Relaxed structures: Fd-3m Si(111) on Pm-3m RbAu(110)

11 cells of Si(111) on 6 of RbAu(110), with [2-31] along [1-12]; the film is strained by +2.7% and −3.7% in the plane and +0.3% along its normal. The learned potential PET-MAD placed the film on the substrate, for up to three pairs of terminations. DFT then relaxed up to 6 Å on each side of the interface, with the rest of the substrate held and the rest of the film rigid, and the same atoms of each slab alone.

The interface (Au48H11Rb48Si176), relaxed in r2SCAN+rVV10:
283
Lattice="8.093 5.7226 0 -8.093 11.4453 0 0 0 60.48" pbc="T T F"
Rb -0.003 2.87 6.734
Rb 4.043 2.87 6.734
Rb -4.05 8.593 6.734
Rb -0.003 8.593 6.734
Rb 4.043 8.593 6.734
Rb -0.003 14.315 6.734
Au -2.031 5.735 6.916
Au 2.016 5.735 6.916
Au 6.062 5.735 6.916
Au -6.077 11.458 6.916
Au -2.031 11.458 6.916
Au 2.016 11.458 6.916
Au -2.025 2.867 9.587
Au 2.021 2.867 9.587
Au -6.072 8.589 9.587
Au -2.025 8.589 9.587
Au 2.021 8.589 9.587
Au -2.025 14.312 9.587
Rb -0.003 0.004 9.667
Rb -4.05 5.726 9.667
Rb -0.003 5.726 9.667
Rb 4.043 5.726 9.667
Rb -4.049 11.449 9.667
Rb -0.003 11.449 9.667
Rb 0 2.861 12.471
Rb 4.047 2.861 12.471
Au -2.023 5.723 12.471
Au 2.023 5.723 12.471
Au 6.07 5.723 12.471
Rb -4.046 8.584 12.471
Rb 0 8.584 12.471
Rb 4.046 8.584 12.471
Au -6.07 11.445 12.471
Au -2.023 11.445 12.471
Au 2.023 11.445 12.471
Rb 0 14.307 12.471
Rb 0 0 15.333
Au -2.023 2.861 15.333
Au 2.023 2.861 15.333
Rb -4.047 5.723 15.333
Rb 0 5.723 15.333
Rb 4.047 5.723 15.333
Au -6.07 8.584 15.333
Au -2.023 8.584 15.333
Au 2.023 8.584 15.333
Rb -4.046 11.445 15.333
Rb 0 11.445 15.333
Au -2.023 14.307 15.333
Rb 0 2.861 18.194
Rb 4.047 2.861 18.194
Au -2.023 5.723 18.194
Au 2.023 5.723 18.194
Au 6.07 5.723 18.194
Rb -4.046 8.584 18.194
Rb 0 8.584 18.194
Rb 4.046 8.584 18.194
Au -6.07 11.445 18.194
Au -2.023 11.445 18.194
Au 2.023 11.445 18.194
Rb 0 14.307 18.194
Rb 0 0 21.055
Au -2.023 2.861 21.055
Au 2.023 2.861 21.055
Rb -4.047 5.723 21.055
Rb 0 5.723 21.055
Rb 4.047 5.723 21.055
Au -6.07 8.584 21.055
Au -2.023 8.584 21.055
Au 2.023 8.584 21.055
Rb -4.046 11.445 21.055
Rb 0 11.445 21.055
Au -2.023 14.307 21.055
Rb 0.004 8.622 23.712
Au 6.107 5.691 23.762
Au -6.183 11.488 23.778
Rb -4.057 14.28 23.802
Rb -0.054 2.978 23.947
Au 2.086 5.743 23.879
Au -2.024 5.839 23.854
Au 2.124 11.411 23.858
Au -2.054 11.473 23.933
Rb 0.038 14.242 23.987
Rb 4.127 8.553 24.118
Rb -4.063 8.665 24.06
Rb 4.272 5.146 26.589
Rb 7.957 5.776 26.592
Rb 0.201 6.432 26.635
Rb 0.09 10.917 26.593
Rb -4.433 11.761 26.616
Rb -3.89 5.82 26.717
Au 1.456 3.001 27.273
Au -1.647 14.138 27.322
Au -1.359 3.227 27.735
Au 3.146 8.11 27.785
Au 1.107 14.113 27.785
Au -2.343 8.938 27.882
Si 2.756 6.206 29.396
Si -0.259 8.7 29.396
Si -6.687 10.23 29.407
Si -2.921 11.157 29.414
Si 2.08 2.449 29.525
Si -0.911 4.96 29.471
Si 6.439 7.178 29.456
Si -3.748 7.75 29.544
Si -2.322 14.88 29.5
Si 3.513 9.717 29.555
Si 0.672 12.422 29.554
Si -5.123 11.794 30.148
Si 3.574 4.105 30.157
Si -3.053 5.616 30.23
Si 0.572 6.636 30.184
Si 1.31 10.251 30.192
Si -0.796 16.527 30.16
Si -1.543 12.815 30.276
Si -0.094 2.945 30.366
Si 4.308 7.657 30.364
Si 2.198 13.956 30.367
Si -2.254 9.228 30.525
Si -5.238 11.86 32.547
Si 3.589 4.06 32.562
Si -3.068 5.606 32.601
Si 0.615 6.635 32.565
Si 1.348 10.291 32.577
Si -1.575 12.889 32.636
Si -0.839 16.543 32.561
Si -0.098 2.998 32.706
Si 4.295 7.682 32.696
Si 2.11 13.937 32.702
Si -2.304 9.237 32.811
Si 0.692 0.916 33.4
Si -2.281 3.552 33.422
Si 1.428 4.596 33.399
Si 5.099 5.611 33.409
Si -1.53 7.138 33.432
Si 2.109 8.222 33.403
Si -4.489 9.814 33.438
Si -0.778 10.842 33.441
Si 2.867 11.846 33.413
Si -3.746 13.436 33.389
Si -0.075 14.483 33.406
Si 0.682 0.946 35.769
Si -2.261 3.547 35.769
Si 1.417 4.588 35.769
Si 5.096 5.628 35.769
Si -1.526 7.189 35.769
Si 2.153 8.229 35.769
Si -4.468 9.79 35.769
Si -0.79 10.83 35.769
Si 2.889 11.871 35.769
Si -3.733 13.432 35.769
Si -0.054 14.472 35.769
Si 2.19 2.519 36.562
Si -0.753 5.121 36.562
Si 2.926 6.161 36.562
Si 6.604 7.202 36.562
Si -3.696 7.722 36.562
Si -0.017 8.762 36.562
Si 3.661 9.803 36.562
Si -6.639 10.323 36.562
Si -2.96 11.364 36.562
Si 0.719 12.404 36.562
Si -2.224 15.005 36.562
Si 2.153 2.507 38.915
Si -0.79 5.108 38.915
Si 2.889 6.148 38.915
Si 6.567 7.189 38.915
Si -3.733 7.709 38.915
Si -0.054 8.749 38.915
Si 3.625 9.79 38.915
Si -6.676 10.31 38.915
Si -2.997 11.351 38.915
Si 0.682 12.391 38.915
Si -2.261 14.992 38.915
Si -0.017 3.04 39.709
Si 3.661 4.08 39.709
Si -2.96 5.641 39.709
Si 0.719 6.681 39.709
Si 4.397 7.722 39.709
Si -2.224 9.283 39.709
Si 1.454 10.323 39.709
Si -5.167 11.884 39.709
Si -1.489 12.924 39.709
Si 2.19 13.965 39.709
Si -0.753 16.566 39.709
Si -0.054 3.027 42.061
Si 3.625 4.067 42.061
Si -2.997 5.628 42.061
Si 0.682 6.668 42.061
Si 4.36 7.709 42.061
Si -2.261 9.27 42.061
Si 1.417 10.31 42.061
Si -5.204 11.871 42.061
Si -1.526 12.911 42.061
Si 2.153 13.952 42.061
Si -0.79 16.553 42.061
Si 0.719 0.959 42.855
Si -2.224 3.56 42.855
Si 1.454 4.601 42.855
Si 5.133 5.641 42.855
Si -1.489 7.202 42.855
Si 2.19 8.242 42.855
Si -4.431 9.803 42.855
Si -0.753 10.843 42.855
Si 2.926 11.884 42.855
Si -3.696 13.444 42.855
Si -0.017 14.485 42.855
Si 0.682 0.946 45.208
Si -2.261 3.547 45.208
Si 1.417 4.588 45.208
Si 5.096 5.628 45.208
Si -1.526 7.189 45.208
Si 2.153 8.229 45.208
Si -4.468 9.79 45.208
Si -0.79 10.83 45.208
Si 2.889 11.871 45.208
Si -3.733 13.432 45.208
Si -0.054 14.472 45.208
Si 2.19 2.519 46.001
Si -0.753 5.121 46.001
Si 2.926 6.161 46.001
Si 6.604 7.202 46.001
Si -3.696 7.722 46.001
Si -0.017 8.762 46.001
Si 3.661 9.803 46.001
Si -6.639 10.323 46.001
Si -2.96 11.364 46.001
Si 0.719 12.404 46.001
Si -2.224 15.005 46.001
Si 2.202 2.531 48.348
Si -0.741 5.132 48.348
Si 2.938 6.172 48.348
Si 6.616 7.213 48.348
Si -3.684 7.733 48.348
Si -0.005 8.774 48.348
Si 3.673 9.814 48.348
Si -6.627 10.334 48.348
Si -2.948 11.375 48.348
Si 0.73 12.415 48.348
Si -2.212 15.017 48.348
Si 0.037 3.066 49.137
Si 3.715 4.107 49.137
Si -2.906 5.668 49.137
Si 0.772 6.708 49.137
Si 4.451 7.748 49.137
Si -2.171 9.309 49.137
Si 1.508 10.35 49.137
Si -5.113 11.91 49.137
Si -1.435 12.951 49.137
Si 2.244 13.991 49.137
Si -0.699 16.593 49.137
Si 0.029 3.072 51.485
Si 3.708 4.113 51.485
Si -2.914 5.674 51.485
Si 0.765 6.714 51.485
Si 4.444 7.755 51.485
Si -2.178 9.315 51.485
Si 1.501 10.356 51.485
Si -5.121 11.916 51.485
Si -1.442 12.957 51.485
Si 2.237 13.997 51.485
Si -0.706 16.599 51.485
Si 0.808 1.007 52.248
Si -2.135 3.608 52.248
Si 1.543 4.649 52.248
Si 5.222 5.689 52.248
Si -1.399 7.25 52.248
Si 2.279 8.291 52.248
Si -4.343 9.851 52.248
Si -0.664 10.892 52.248
Si 3.015 11.932 52.248
Si -3.607 13.493 52.248
Si 0.072 14.534 52.248
H 0.82 1.017 53.743
H -2.123 3.619 53.743
H 1.555 4.659 53.743
H 5.234 5.7 53.743
H -1.387 7.26 53.743
H 2.291 8.301 53.743
H -4.33 9.861 53.743
H -0.652 10.902 53.743
H 3.027 11.942 53.743
H -3.595 13.503 53.743
H 0.084 14.544 53.743

The strained slab of Fd-3m Si(111) alone (H11Si176), relaxed in r2SCAN+rVV10:
187
Lattice="8.093 5.7226 0 -8.093 11.4453 0 0 0 38.4" pbc="T T F"
Si 2.031 2.439 7.165
Si -0.912 5.04 7.165
Si 2.767 6.081 7.165
Si 6.445 7.122 7.165
Si -3.856 7.64 7.164
Si -0.177 8.681 7.164
Si 3.501 9.722 7.164
Si -6.797 10.242 7.163
Si -3.12 11.282 7.165
Si 0.559 12.323 7.165
Si -2.383 14.925 7.165
Si -0.132 2.975 7.785
Si 3.547 4.016 7.785
Si -3.075 5.576 7.784
Si 0.604 6.616 7.784
Si 4.282 7.658 7.784
Si -2.34 9.217 7.784
Si 1.338 10.257 7.785
Si -5.282 11.819 7.785
Si -1.604 12.859 7.784
Si 2.075 13.9 7.784
Si -0.867 16.502 7.784
Si -0.066 2.999 10.159
Si 3.613 4.04 10.159
Si -3.01 5.6 10.158
Si 0.669 6.64 10.159
Si 4.348 7.681 10.158
Si -2.274 9.241 10.159
Si 1.405 10.281 10.159
Si -5.216 11.843 10.159
Si -1.539 12.883 10.159
Si 2.141 13.923 10.159
Si -0.802 16.525 10.159
Si 0.711 0.933 10.936
Si -2.232 3.535 10.936
Si 1.447 4.575 10.936
Si 5.126 5.617 10.936
Si -1.497 7.176 10.936
Si 2.183 8.216 10.936
Si -4.44 9.777 10.936
Si -0.761 10.818 10.936
Si 2.917 11.857 10.936
Si -3.704 13.42 10.936
Si -0.025 14.459 10.936
Si 0.705 0.933 13.296
Si -2.238 3.534 13.296
Si 1.441 4.574 13.296
Si 5.12 5.615 13.296
Si -1.502 7.176 13.296
Si 2.176 8.216 13.296
Si -4.445 9.777 13.296
Si -0.766 10.817 13.296
Si 2.912 11.858 13.296
Si -3.709 13.418 13.296
Si -0.031 14.459 13.296
Si 2.214 2.506 14.09
Si -0.729 5.108 14.09
Si 2.949 6.148 14.09
Si 6.628 7.189 14.09
Si -3.672 7.709 14.09
Si 0.006 8.749 14.09
Si 3.685 9.79 14.09
Si -6.615 10.31 14.09
Si -2.937 11.351 14.09
Si 0.742 12.391 14.09
Si -2.201 14.992 14.09
Si 2.177 2.494 16.443
Si -0.766 5.095 16.443
Si 2.912 6.135 16.443
Si 6.591 7.176 16.443
Si -3.709 7.696 16.443
Si -0.031 8.736 16.443
Si 3.648 9.777 16.443
Si -6.652 10.297 16.443
Si -2.974 11.338 16.443
Si 0.705 12.378 16.443
Si -2.238 14.979 16.443
Si 0.006 3.027 17.236
Si 3.685 4.067 17.236
Si -2.937 5.628 17.236
Si 0.742 6.668 17.236
Si 4.421 7.709 17.236
Si -2.201 9.27 17.236
Si 1.478 10.31 17.236
Si -5.144 11.871 17.236
Si -1.465 12.911 17.236
Si 2.214 13.952 17.236
Si -0.729 16.553 17.236
Si -0.031 3.014 19.589
Si 3.648 4.054 19.589
Si -2.974 5.615 19.589
Si 0.705 6.655 19.589
Si 4.384 7.696 19.589
Si -2.238 9.257 19.589
Si 1.441 10.297 19.589
Si -5.181 11.858 19.589
Si -1.502 12.898 19.589
Si 2.176 13.939 19.589
Si -0.766 16.54 19.589
Si 0.742 0.946 20.383
Si -2.201 3.547 20.383
Si 1.478 4.587 20.383
Si 5.156 5.628 20.383
Si -1.465 7.189 20.383
Si 2.214 8.229 20.383
Si -4.408 9.79 20.383
Si -0.729 10.83 20.383
Si 2.949 11.871 20.383
Si -3.672 13.431 20.383
Si 0.006 14.472 20.383
Si 0.705 0.933 22.735
Si -2.238 3.534 22.735
Si 1.441 4.574 22.735
Si 5.12 5.615 22.735
Si -1.502 7.176 22.735
Si 2.176 8.216 22.735
Si -4.445 9.777 22.735
Si -0.766 10.817 22.735
Si 2.912 11.858 22.735
Si -3.709 13.418 22.735
Si -0.031 14.459 22.735
Si 2.214 2.506 23.529
Si -0.729 5.108 23.529
Si 2.949 6.148 23.529
Si 6.628 7.189 23.529
Si -3.672 7.709 23.529
Si 0.006 8.749 23.529
Si 3.685 9.79 23.529
Si -6.615 10.31 23.529
Si -2.937 11.351 23.529
Si 0.742 12.391 23.529
Si -2.201 14.992 23.529
Si 2.225 2.518 25.876
Si -0.717 5.119 25.876
Si 2.961 6.159 25.876
Si 6.64 7.2 25.876
Si -3.66 7.72 25.876
Si 0.018 8.761 25.876
Si 3.697 9.801 25.876
Si -6.603 10.321 25.876
Si -2.925 11.362 25.876
Si 0.754 12.402 25.876
Si -2.189 15.003 25.876
Si 0.06 3.053 26.665
Si 3.739 4.094 26.665
Si -2.883 5.654 26.665
Si 0.796 6.695 26.665
Si 4.474 7.735 26.665
Si -5.826 8.256 26.665
Si -2.147 9.296 26.665
Si 1.532 10.337 26.665
Si -5.09 11.897 26.665
Si -1.411 12.938 26.665
Si -0.676 16.579 26.665
Si 0.053 3.059 29.013
Si 3.731 4.1 29.013
Si -2.89 5.66 29.013
Si 0.789 6.701 29.013
Si 4.467 7.741 29.013
Si -5.833 8.262 29.013
Si -2.154 9.302 29.013
Si 1.524 10.343 29.013
Si -5.097 11.903 29.013
Si -1.419 12.944 29.013
Si -0.683 16.585 29.013
Si 0.831 0.994 29.776
Si -2.112 3.595 29.776
Si 1.567 4.636 29.776
Si 5.245 5.676 29.776
Si -1.376 7.237 29.776
Si 2.303 8.278 29.776
Si -4.319 9.838 29.776
Si -0.64 10.879 29.776
Si 3.038 11.919 29.776
Si -3.583 13.48 29.776
Si 0.095 14.52 29.776
H 0.843 1.004 31.271
H -2.1 3.606 31.271
H 1.579 4.646 31.271
H 5.258 5.686 31.271
H -1.364 7.247 31.271
H 2.315 8.288 31.271
H -4.307 9.848 31.271
H -0.628 10.889 31.271
H 3.05 11.929 31.271
H -3.571 13.49 31.271
H 0.108 14.53 31.271
